Relaxed structures from a DFT study of a free-standing (100) film of 5 cation layers cut from rutile (P42/mnm) TiO2; bare

They can include metastable forms, forms that only their symmetry keeps from distorting, and reference structures, such as a clean host or a free molecule. Many lattices were held, and may come from another functional. Learned potentials proposed many of the starting structures, and made any amorphous part.

A film (10 O and 5 Ti atoms), relaxed in r2SCAN+rVV10:
15
Lattice="2.9507 0 0 0 4.5839 0 0 0 25" pbc="T T F"
O 1.467 3.982 6.977
Ti 2.942 4.49 7.946
O 1.467 1.101 8.726
O 2.943 3.291 9.333
Ti 1.471 2.253 10.186
O 2.943 1.399 11.066
O 1.467 3.688 11.62
Ti 0.012 0.004 12.5
O 1.467 0.904 13.38
O 2.944 3.193 13.934
Ti 1.47 2.339 14.814
O 2.944 1.301 15.667
O 1.468 3.491 16.274
Ti 2.944 0.102 17.054
O 1.468 0.61 18.023
